Relaxed crystal structures

CaHfS3 (Pnma), relaxed in r2SCANh:
{"group": "Pnma", "cell": {"a": 6.994, "b": 9.563, "c": 6.531}, "sites": [["Ca", "4c", 0.0898, 0.25, 0.4684], ["Hf", "4a", 0, 0, 0], ["S", "4c", 0.4666, 0.25, 0.6216], ["S", "8d", 0.1913, 0.5614, 0.6844]]}

CaHfSe3 (Pnma), relaxed in r2SCANh:
{"group": "Pnma", "cell": {"a": 7.312, "b": 9.998, "c": 6.802}, "sites": [["Ca", "4c", 0.0978, 0.25, 0.4636], ["Hf", "4a", 0, 0, 0], ["Se", "4c", 0.4684, 0.25, 0.6274], ["Se", "8d", 0.1881, 0.5628, 0.6798]]}

BaHfSe3 (Pnma), relaxed in r2SCANh:
{"group": "Pnma", "cell": {"a": 7.418, "b": 10.391, "c": 7.247}, "sites": [["Ba", "4c", 0.0612, 0.25, 0.4845], ["Hf", "4a", 0, 0, 0], ["Se", "4c", 0.4965, 0.25, 0.5701], ["Se", "8d", 0.2053, 0.5359, 0.7047]]}

BaHfSe3 (Pnma), relaxed in r2SCANh:
{"group": "Pnma", "cell": {"a": 9.138, "b": 4.022, "c": 15.001}, "sites": [["Ba", "4c", 0.0633, 0.25, 0.1748], ["Hf", "4c", 0.3365, 0.25, 0.9416], ["Se", "4c", 0.2171, 0.25, 0.7876], ["Se", "4c", 0.3301, 0.25, 0.5053], ["Se", "4c", 0.4771, 0.25, 0.1038]]}

SrHfS3 (Pnma), relaxed in r2SCANh:
{"group": "Pnma", "cell": {"a": 8.601, "b": 3.805, "c": 13.915}, "sites": [["Sr", "4c", 0.0615, 0.25, 0.1795], ["Hf", "4c", 0.3286, 0.25, 0.944], ["S", "4c", 0.2105, 0.25, 0.7854], ["S", "4c", 0.3353, 0.25, 0.5132], ["S", "4c", 0.4855, 0.25, 0.1047]]}

BaZrSe3 (Pnma), relaxed in r2SCANh:
{"group": "Pnma", "cell": {"a": 7.489, "b": 10.444, "c": 7.264}, "sites": [["Ba", "4c", 0.0649, 0.25, 0.483], ["Zr", "4a", 0, 0, 0], ["Se", "4c", 0.4951, 0.25, 0.5726], ["Se", "8d", 0.2034, 0.5372, 0.7022]]}

SrHfSe3 (Pnma), relaxed in r2SCANh:
{"group": "Pnma", "cell": {"a": 9.011, "b": 3.958, "c": 14.521}, "sites": [["Sr", "4c", 0.0584, 0.25, 0.1788], ["Hf", "4c", 0.3297, 0.25, 0.944], ["Se", "4c", 0.2114, 0.25, 0.7835], ["Se", "4c", 0.3378, 0.25, 0.5131], ["Se", "4c", 0.4834, 0.25, 0.1061]]}

BaZrSe3 (Pnma), relaxed in r2SCANh:
{"group": "Pnma", "cell": {"a": 9.163, "b": 4.049, "c": 15.012}, "sites": [["Ba", "4c", 0.0634, 0.25, 0.1747], ["Zr", "4c", 0.3359, 0.25, 0.941], ["Se", "4c", 0.2158, 0.25, 0.7863], ["Se", "4c", 0.331, 0.25, 0.506], ["Se", "4c", 0.4775, 0.25, 0.1048]]}

BaZrSe3 (P63/mmc), relaxed in r2SCANh:
{"group": "P6_3/mmc", "cell": {"a": 7.207, "c": 6.444}, "sites": [["Ba", "2d", "1/3", "2/3", 0.75], ["Zr", "2a", 0, 0, 0], ["Se", "6h", 0.1715, 0.343, 0.25]]}

BaZrSe3 (C2/m), no spin, relaxed in r2SCANh:
{"group": "C2/m", "cell": {"a": 12.517, "b": 7.238, "c": 6.609, "beta": 101.61}, "sites": [["Ba", "4i", 0.3344, 0, 0.7715], ["Zr", "2a", 0, 0, 0], ["Zr", "2c", 0, 0, 0.5], ["Se", "4i", 0.1728, 0, 0.3163], ["Se", "8j", 0.9128, 0.253, 0.2157]]}
